Relaxed structures: Lu2Ir2O7

One point defect at a time was put into Lu2Ir2O7: O vacancy (next to 2 Ir); Lu-on-Ir antisite. The perfect cell has 44 atoms. Its lattice was held, and the atoms relaxed.

Lu2Ir2O7 (Fd-3m), relaxed in r2SCAN:
{"group": "Fd-3m", "origin": 2, "cell": {"a": 10.059}, "sites": [["Ir", "16d", 0, 0, 0.5], ["Lu", "16c", 0, 0, 0], ["O", "8a", 0.125, 0.125, 0.125], ["O", "48f", 0.0892, 0.375, 0.875]]}

Lu2Ir2O7 (Fd-3m), relaxed in PBEsol:
{"group": "Fd-3m", "origin": 2, "cell": {"a": 10.023}, "sites": [["Ir", "16d", 0, 0, 0.5], ["Lu", "16c", 0, 0, 0], ["O", "8a", 0.125, 0.125, 0.125], ["O", "48f", 0.0895, 0.375, 0.875]]}

Lu2Ir2O7 (Fd-3m), relaxed in r2SCAN+rVV10:
{"group": "Fd-3m", "origin": 2, "cell": {"a": 10.031}, "sites": [["Ir", "16c", 0, 0, 0], ["Lu", "16d", 0, 0, 0.5], ["O", "8b", 0.125, 0.125, 0.625], ["O", "48f", 0.0896, 0.375, 0.375]]}

A neutral O vacancy (next to 2 Ir) in Lu2Ir2O7 (Fd-3m), 44-atom cell, relaxed in r2SCAN:
43
Lattice="5.0297 -5.0297 0 5.0297 5.0297 0 0 0 10.0593" pbc="T T T"
O 7.921 0.028 0.038
O 4.982 -2.731 0.141
O 2.592 2.524 0.446
Lu 3.638 -1.148 1.163
Lu 6.303 1.264 1.247
Ir 8.854 -1.203 1.284
Ir 6.257 -3.546 1.443
O 4.96 -4.827 2.246
O 2.579 -2.515 2.515
O 7.545 -0.433 2.538
O 2.516 0.433 2.492
O 4.75 2.515 2.515
O 4.96 -0.203 2.784
Ir 6.257 -1.484 3.587
Ir 3.824 1.203 3.746
Lu 1.273 -1.264 3.783
Lu 8.668 1.148 3.866
O 2.592 2.505 4.584
O 4.982 -2.298 4.889
O 2.891 -0.028 4.992
O 5.04 2.095 5.043
O 7.157 -0.056 5.06
O 5.033 4.969 5.057
O 7.508 2.523 5.402
Ir 3.808 -1.289 6.244
Lu 8.769 -1.276 6.277
Lu 1.251 1.232 6.279
Ir 6.296 1.239 6.306
O 5.062 -0.035 7.165
O 4.717 -2.515 7.544
O 7.522 -2.515 7.544
O 2.555 -0.367 7.507
O 5.403 2.515 7.544
O 7.584 0.367 7.582
O 5.062 -4.995 7.924
Ir 3.808 -3.741 8.845
Ir 1.267 -1.239 8.783
Lu 6.281 -1.232 8.81
Lu 3.74 1.276 8.812
O 7.508 2.506 9.687
O 2.127 0.056 10.029
O 5.033 0.06 10.032
O 5.04 2.935 10.045

A neutral O vacancy (next to 2 Ir) in Lu2Ir2O7 (Fd-3m), 44-atom cell, relaxed in PBEsol:
43
Lattice="5.0117 -5.0117 0 5.0117 5.0117 0 0 0 10.0235" pbc="T T T"
O 7.895 0.031 0.036
O 4.967 -2.723 0.129
O 2.577 2.521 0.44
Lu 3.633 -1.146 1.166
Lu 6.283 1.258 1.245
Ir 8.823 -1.198 1.28
Ir 6.229 -3.531 1.44
O 4.945 -4.821 2.234
O 2.57 -2.506 2.506
O 7.507 -0.424 2.517
O 2.495 0.424 2.495
O 4.73 2.506 2.506
O 4.945 -0.191 2.778
Ir 6.229 -1.481 3.571
Ir 3.811 1.198 3.732
Lu 1.271 -1.258 3.767
Lu 8.645 1.146 3.846
O 2.577 2.49 4.572
O 4.967 -2.288 4.883
O 7.129 -0.061 5.03
O 2.883 -0.031 4.976
O 5.023 2.09 5.023
O 5.016 4.954 5.035
O 7.483 2.512 5.376
Ir 3.794 -1.286 6.225
Lu 8.739 -1.272 6.252
Lu 1.248 1.23 6.254
Ir 6.275 1.232 6.281
O 5.043 -0.036 7.147
O 4.701 -2.506 7.518
O 7.495 -2.506 7.518
O 2.549 -0.364 7.486
O 7.561 0.364 7.549
O 5.384 2.506 7.518
O 5.043 -4.976 7.888
Ir 3.794 -3.726 8.811
Ir 1.263 -1.232 8.754
Lu 6.26 -1.23 8.781
Lu 3.727 1.272 8.783
O 7.483 2.499 9.659
O 2.117 0.061 10.006
O 5.016 0.058 10
O 5.023 2.922 10.012

A neutral O vacancy (next to 2 Ir) in Lu2Ir2O7 (Fd-3m), 44-atom cell, relaxed in r2SCAN+rVV10:
43
Lattice="5.0154 -5.0154 0 5.0154 5.0154 0 0 0 10.0307" pbc="T T T"
O 7.897 0.029 0.036
O 4.969 -2.719 0.136
O 2.582 2.522 0.442
Lu 3.627 -1.144 1.16
Lu 6.287 1.257 1.247
Ir 3.816 3.817 1.28
Ir 6.235 -3.529 1.445
O 4.949 -4.818 2.242
O 2.576 -2.508 2.508
O 7.519 -0.427 2.525
O 2.504 0.427 2.49
O 4.741 2.508 2.508
O 4.949 -0.197 2.773
Ir 6.235 -1.486 3.57
Ir 3.816 1.199 3.735
Lu 1.272 -1.257 3.768
Lu 8.643 1.144 3.855
O 2.582 2.493 4.574
O 4.969 -2.296 4.879
O 7.13 -0.064 5.04
O 2.882 -0.029 4.979
O 5.025 2.092 5.03
O 5.019 4.956 5.041
O 7.488 2.514 5.381
Ir 3.798 -1.286 6.228
Lu 8.747 -1.271 6.261
Lu 1.252 1.232 6.255
Ir 6.277 1.234 6.287
O 5.045 -0.033 7.153
O 4.708 -2.508 7.523
O 7.501 -2.508 7.523
O 2.549 -0.363 7.489
O 5.386 2.508 7.523
O 7.565 0.363 7.558
O 5.045 -4.982 7.893
Ir 3.798 -3.729 8.818
Ir 1.262 -1.234 8.759
Lu 6.267 -1.232 8.791
Lu 3.731 1.271 8.785
O 7.488 2.502 9.665
O 2.115 0.064 10.006
O 5.019 0.06 10.006
O 5.025 2.923 10.016

A neutral Lu-on-Ir antisite in Lu2Ir2O7 (Fd-3m), 44-atom cell, relaxed in r2SCAN:
{"group": "P2/m", "cell": {"a": 7.113, "b": 7.113, "c": 10.059, "beta": 90.0}, "sites": [["Ir", "1d", 0.5, 0, 0], ["Ir", "1f", 0, 0.5, 0.5], ["Ir", "1h", 0.5, 0.5, 0.5], ["Ir", "4o", 0.2516, 0.2533, 0.2529], ["Lu", "1a", 0, 0, 0], ["Lu", "1b", 0, 0.5, 0], ["Lu", "1c", 0, 0, 0.5], ["Lu", "1e", 0.5, 0.5, 0], ["Lu", "1g", 0.5, 0, 0.5], ["Lu", "4o", 0.2473, 0.2479, 0.7521], ["O", "2m", 0.2448, 0, 0.3366], ["O", "2m", 0.2486, 0, 0.6218], ["O", "2m", 0.2632, 0, 0.8932], ["O", "2n", 0.2481, 0.5, 0.5868], ["O", "2n", 0.2557, 0.5, 0.8756], ["O", "2n", 0.2686, 0.5, 0.1694], ["O", "4o", 0.0303, 0.2362, 0.1326], ["O", "4o", 0.0454, 0.2848, 0.3814], ["O", "4o", 0.4536, 0.2145, 0.1206], ["O", "4o", 0.4677, 0.2839, 0.375]]}

A neutral Lu-on-Ir antisite in Lu2Ir2O7 (Fd-3m), 44-atom cell, relaxed in PBEsol:
{"group": "P2/m", "cell": {"a": 7.088, "b": 7.088, "c": 10.023, "beta": 90.0}, "sites": [["Ir", "1d", 0.5, 0, 0], ["Ir", "1f", 0, 0.5, 0.5], ["Ir", "1h", 0.5, 0.5, 0.5], ["Ir", "4o", 0.2516, 0.2532, 0.2529], ["Lu", "1a", 0, 0, 0], ["Lu", "1b", 0, 0.5, 0], ["Lu", "1c", 0, 0, 0.5], ["Lu", "1e", 0.5, 0.5, 0], ["Lu", "1g", 0.5, 0, 0.5], ["Lu", "4o", 0.247, 0.2479, 0.7522], ["O", "2m", 0.2451, 0, 0.3372], ["O", "2m", 0.2487, 0, 0.6219], ["O", "2m", 0.2635, 0, 0.8929], ["O", "2n", 0.2484, 0.5, 0.5869], ["O", "2n", 0.2555, 0.5, 0.8754], ["O", "2n", 0.268, 0.5, 0.1685], ["O", "4o", 0.0297, 0.2364, 0.1327], ["O", "4o", 0.0448, 0.2843, 0.3813], ["O", "4o", 0.4541, 0.2151, 0.1205], ["O", "4o", 0.4676, 0.2837, 0.3752]]}

A neutral Lu-on-Ir antisite in Lu2Ir2O7 (Fd-3m), 44-atom cell, relaxed in r2SCAN+rVV10:
{"group": "P2/m", "cell": {"a": 7.093, "b": 7.093, "c": 10.031, "beta": 90.0}, "sites": [["Ir", "1d", 0.5, 0, 0], ["Ir", "1f", 0, 0.5, 0.5], ["Ir", "1h", 0.5, 0.5, 0.5], ["Ir", "4o", 0.2515, 0.2532, 0.2528], ["Lu", "1a", 0, 0, 0], ["Lu", "1b", 0, 0.5, 0], ["Lu", "1c", 0, 0, 0.5], ["Lu", "1e", 0.5, 0.5, 0], ["Lu", "1g", 0.5, 0, 0.5], ["Lu", "4o", 0.2474, 0.2482, 0.7519], ["O", "2m", 0.2452, 0, 0.3371], ["O", "2m", 0.2486, 0, 0.6218], ["O", "2m", 0.2631, 0, 0.8931], ["O", "2n", 0.2482, 0.5, 0.5872], ["O", "2n", 0.2556, 0.5, 0.8755], ["O", "2n", 0.2679, 0.5, 0.1686], ["O", "4o", 0.0299, 0.2363, 0.1325], ["O", "4o", 0.0446, 0.2844, 0.3812], ["O", "4o", 0.4542, 0.2149, 0.1207], ["O", "4o", 0.4678, 0.2836, 0.375]]}
